Relaxed crystal structures

Bi12TiO20 (I23), relaxed in r2SCANh:
{"group": "I23", "cell": {"a": 10.195}, "sites": [["Bi", "24f", 0.0163, 0.1771, 0.3187], ["Ti", "2a", 0, 0, 0], ["O", "8c", 0.193, 0.193, 0.193], ["O", "8c", 0.3969, 0.3969, 0.3969], ["O", "24f", 0.0132, 0.3663, 0.747]]}

TiSb12O20 (I23), relaxed in r2SCANh:
{"group": "I23", "cell": {"a": 9.971}, "sites": [["Sb", "24f", 0.0235, 0.1754, 0.3196], ["Ti", "2a", 0, 0, 0], ["O", "8c", 0.1914, 0.1914, 0.1914], ["O", "8c", 0.3947, 0.3947, 0.3947], ["O", "24f", 0.0182, 0.3595, 0.7345]]}

Bi12HfO20 (I23), relaxed in r2SCANh:
{"group": "I23", "cell": {"a": 10.243}, "sites": [["Bi", "24f", 0.014, 0.177, 0.3194], ["Hf", "2a", 0, 0, 0], ["O", "8c", 0.185, 0.185, 0.185], ["O", "8c", 0.3898, 0.3898, 0.3898], ["O", "24f", 0.0141, 0.3654, 0.7453]]}

Bi12ZrO20 (I23), relaxed in r2SCANh:
{"group": "I23", "cell": {"a": 10.246}, "sites": [["Bi", "24f", 0.0136, 0.1769, 0.3194], ["Zr", "2a", 0, 0, 0], ["O", "8c", 0.1838, 0.1838, 0.1838], ["O", "8c", 0.3889, 0.3889, 0.3889], ["O", "24f", 0.0142, 0.3653, 0.7451]]}

ZrSb12O20 (I23), relaxed in r2SCANh:
{"group": "I23", "cell": {"a": 10.009}, "sites": [["Sb", "24f", 0.0213, 0.1755, 0.3204], ["Zr", "2a", 0, 0, 0], ["O", "8c", 0.1853, 0.1853, 0.1853], ["O", "8c", 0.3865, 0.3865, 0.3865], ["O", "24f", 0.0185, 0.3592, 0.7331]]}

Sb2O3 (Pccn), relaxed in r2SCANh:
{"group": "Pccn", "cell": {"a": 5.027, "b": 12.518, "c": 5.426}, "sites": [["Sb", "8e", 0.0475, 0.1275, 0.1787], ["O", "4c", 0.25, 0.25, 0.0289], ["O", "8e", 0.1536, 0.0598, 0.8583]]}
